Relaxed structures: Fm-3m Ir(100) on Fm-3m CoSi2(111)

5 cells of Ir(100) on 3 of CoSi2(111), with [001] along [10-1]; the film is strained by +1.8% and −2.1% in the plane and +0.3% along its normal. The learned potential PET-MAD placed the film on the substrate, for up to three pairs of terminations. DFT then relaxed up to 6 Å on each side of the interface, with the rest of the substrate held and the rest of the film rigid, and the same atoms of each slab alone.

The strained slab of Fm-3m Ir(100) alone (Ir35), relaxed in r2SCAN+rVV10:
35
Lattice="3.7533 0 0 -1.8766 9.7513 0 0 0 25.6" pbc="T T F"
Ir -0.004 1.101 7.118
Ir 1.872 3.051 7.118
Ir -0.004 5.001 7.118
Ir 1.872 6.952 7.118
Ir -0.005 8.902 7.118
Ir 1.872 1.101 8.939
Ir -0.004 3.052 8.939
Ir 1.872 5.002 8.939
Ir -0.004 6.952 8.939
Ir 1.872 8.902 8.939
Ir -0.004 1.101 10.887
Ir 1.872 3.052 10.887
Ir -0.004 5.002 10.887
Ir 1.872 6.952 10.887
Ir -0.004 8.902 10.887
Ir 1.872 1.101 12.8
Ir -0.005 3.052 12.8
Ir 1.872 5.002 12.8
Ir -0.005 6.952 12.8
Ir 1.872 8.902 12.8
Ir -0.005 1.101 14.734
Ir 1.871 3.051 14.734
Ir -0.005 5.002 14.734
Ir 1.871 6.952 14.734
Ir -0.005 8.902 14.734
Ir 1.873 1.099 16.664
Ir -0.003 3.05 16.664
Ir 1.873 5 16.664
Ir -0.003 6.95 16.664
Ir 1.873 8.9 16.664
Ir -0.001 1.099 18.493
Ir 1.876 3.05 18.493
Ir -0.001 5 18.493
Ir 1.876 6.95 18.493
Ir -0.001 8.9 18.493
